Relaxed structures from a DFT study of 2,2,6,6-tetramethyl-3,5-heptanedione (enol) adsorbed on Si(100)-(2×1), with one OH and one H on each dimer, and every OH on the same side of the row

They can include metastable forms and reference structures, such as a clean host or a free molecule. Learned potentials proposed many of the starting structures, and made any amorphous part.

A slab (C11H68O10Si112), relaxed in r2SCAN+rVV10 with the first 64 atoms held:
201
Lattice="15.3747 0 0 0 15.3747 0 0 0 35" pbc="T T F"
H 1.139 0 5.006
H 2.704 0 5.006
H 4.983 0 5.006
H 6.548 0 5.006
H 8.827 0 5.006
H 10.392 0 5.006
H 12.671 0 5.006
H 14.235 0 5.006
H 1.137 3.844 5
H 2.707 3.844 5
H 4.98 3.844 5
H 6.551 3.844 5
H 8.824 3.844 5
H 10.395 3.844 5
H 12.668 3.844 5
H 14.238 3.844 5
H 1.139 7.687 5.006
H 2.704 7.687 5.006
H 4.983 7.687 5.006
H 6.548 7.687 5.006
H 8.827 7.687 5.006
H 10.392 7.687 5.006
H 12.671 7.687 5.006
H 14.235 7.687 5.006
H 1.137 11.531 5
H 2.707 11.531 5
H 4.98 11.531 5
H 6.551 11.531 5
H 8.824 11.531 5
H 10.395 11.531 5
H 12.668 11.531 5
H 14.238 11.531 5
Si 0 0 5.928
Si 3.844 0 5.928
Si 7.687 0 5.928
Si 11.531 0 5.928
Si 0 3.844 5.928
Si 3.844 3.844 5.928
Si 7.687 3.844 5.928
Si 11.531 3.844 5.928
Si 0 7.687 5.928
Si 3.844 7.687 5.928
Si 7.687 7.687 5.928
Si 11.531 7.687 5.928
Si 0 11.531 5.928
Si 3.844 11.531 5.928
Si 7.687 11.531 5.928
Si 11.531 11.531 5.928
Si 0 1.922 7.287
Si 3.844 1.922 7.287
Si 7.687 1.922 7.287
Si 11.531 1.922 7.287
Si 0 5.766 7.287
Si 3.844 5.766 7.287
Si 7.687 5.766 7.287
Si 11.531 5.766 7.287
Si 0 9.609 7.287
Si 3.844 9.609 7.287
Si 7.687 9.609 7.287
Si 11.531 9.609 7.287
Si 0 13.453 7.287
Si 3.844 13.453 7.287
Si 7.687 13.453 7.287
Si 11.531 13.453 7.287
Si 1.928 1.95 8.649
Si 13.453 1.969 8.625
Si 1.922 5.744 8.639
Si 9.604 5.729 8.648
Si 13.454 5.745 8.635
Si 1.923 9.641 8.64
Si 9.608 9.637 8.643
Si 13.453 9.631 8.634
Si 1.928 13.431 8.647
Si 13.454 13.406 8.623
Si 9.601 1.941 8.657
Si 5.768 1.955 8.655
Si 5.767 5.731 8.654
Si 5.767 9.647 8.651
Si 5.767 13.433 8.658
Si 9.601 13.429 8.652
Si 1.957 0.002 9.944
Si 13.455 -0.001 9.855
Si 1.926 7.693 9.925
Si 5.765 7.691 9.928
Si 9.607 7.685 9.925
Si 13.454 7.688 9.925
Si 5.771 0.011 9.955
Si 9.567 15.369 9.963
Si 5.763 3.839 10.104
Si 9.591 3.836 10.09
Si 1.92 3.855 10.066
Si 13.454 3.86 10.059
Si 1.925 11.531 10.068
Si 5.77 11.54 10.093
Si 9.609 11.529 10.074
Si 13.455 11.516 10.057
Si 0.003 7.676 11.242
Si 7.687 7.673 11.249
Si 11.531 7.671 11.243
Si 11.551 15.346 11.176
Si 15.359 15.363 11.176
Si 3.876 0.01 11.309
Si 3.845 7.683 11.252
Si 7.649 15.364 11.345
Si 11.536 3.855 11.449
Si 15.371 11.518 11.45
Si 7.68 3.809 11.524
Si 3.821 3.85 11.48
Si 15.371 3.855 11.456
Si 3.835 11.542 11.476
Si 7.702 11.537 11.491
Si 11.541 11.508 11.451
Si 11.567 1.807 12.621
Si 15.346 1.81 12.645
Si 0.003 5.86 12.732
Si 3.839 5.864 12.741
Si 7.683 5.853 12.741
Si 11.531 5.854 12.733
Si 0.008 9.509 12.716
Si 3.852 9.521 12.726
Si 7.696 9.508 12.726
Si 11.54 9.502 12.721
Si 11.581 13.536 12.661
Si 15.366 13.553 12.651
Si 3.785 1.855 12.765
Si 3.852 13.543 12.765
Si 7.708 13.525 12.814
Si 7.684 1.801 12.854
Si 1.821 1.215 13.944
Si 9.724 1.228 13.928
Si 13.448 1.207 13.888
Si 5.76 6.487 13.946
Si 9.609 6.475 13.945
Si 13.454 6.474 13.941
Si 1.933 8.912 13.947
Si 5.778 8.901 13.948
Si 9.621 8.9 13.948
Si 13.468 8.898 13.944
Si 1.878 14.153 13.892
Si 9.715 14.16 13.909
Si 13.475 14.163 13.897
Si 1.918 6.486 13.951
Si 5.67 1.776 14.171
Si 5.753 13.472 14.175
H 5.696 12.081 14.714
O 5.612 3.208 14.995
H 1.729 13.519 15.223
H 9.614 5.96 15.35
H 13.455 5.959 15.344
H 9.832 13.615 15.293
H 13.473 13.635 15.297
O 5.393 0.654 15.375
O 1.544 1.886 15.43
O 9.894 1.923 15.431
O 13.337 1.876 15.413
H 6.417 3.529 15.409
H 1.914 5.971 15.354
H 5.765 6.023 15.366
H 8.038 15.364 15.351
O 5.876 9.506 15.502
O 9.718 9.55 15.481
O 13.569 9.545 15.477
O 2.025 9.575 15.476
H 10.81 2.069 15.698
C 5.537 14.631 15.758
H 14.178 1.99 15.869
H 5.044 9.53 15.985
H 1.194 9.614 15.962
H 8.888 9.59 15.967
H 12.74 9.605 15.961
H 7.696 12.755 16.016
H 2.164 1.624 16.138
C 7.828 0.093 16.416
C 4.261 14.158 16.413
H 4.14 13.084 16.459
H 4.209 1.145 16.555
H 7.576 1.137 16.601
H 0.61 14.746 16.663
C 6.704 14.537 16.826
C 7.212 13.095 16.933
H 1.953 12.479 16.99
H 8.748 15.244 16.957
O 3.451 0.899 17.129
C 3.383 14.9 17.105
H 6.403 12.4 17.168
H 7.952 13.035 17.735
C 0.926 14.993 17.677
H 0.943 0.703 17.78
C 2.196 12.855 17.986
C 2.293 14.379 18.022
H 5.76 0.579 18.208
C 6.255 14.981 18.225
H 3.129 12.389 18.312
H 0.175 14.603 18.368
H 1.408 12.532 18.669
H 5.583 14.26 18.688
H 7.141 15.073 18.857
H 2.753 0.52 19.527
C 2.655 14.812 19.457
H 3.592 14.358 19.78
H 1.866 14.49 20.14

The free adsorbate (C11H20O2), relaxed in r2SCAN+rVV10:
33
C11H20O2
C -1.623 2.634 -1.771
C -1.64 1.96 -0.392
C -3.084 1.889 0.124
C -0.785 2.764 0.583
C -1.151 0.526 -0.586
O -1.822 -0.211 -1.354
C 0.02 0.031 0.058
C 0.422 -1.269 -0.173
O -0.271 -2.045 -0.971
C 1.648 -1.923 0.421
C 1.197 -3.174 1.19
C 2.403 -0.988 1.362
C 2.567 -2.34 -0.738
H -0.606 2.693 -2.167
H -2.015 3.65 -1.689
H -2.236 2.075 -2.477
H -3.126 1.416 1.108
H -3.706 1.315 -0.56
H -3.493 2.897 0.213
H 0.245 2.862 0.234
H -0.773 2.314 1.578
H -1.197 3.77 0.681
H 0.592 0.66 0.716
H -1.058 -1.44 -1.293
H 0.667 -3.864 0.534
H 2.07 -3.683 1.602
H 0.535 -2.907 2.017
H 3.273 -1.51 1.765
H 2.76 -0.097 0.844
H 1.782 -0.675 2.203
H 3.449 -2.845 -0.34
H 2.9 -1.468 -1.305
H 2.053 -3.017 -1.417
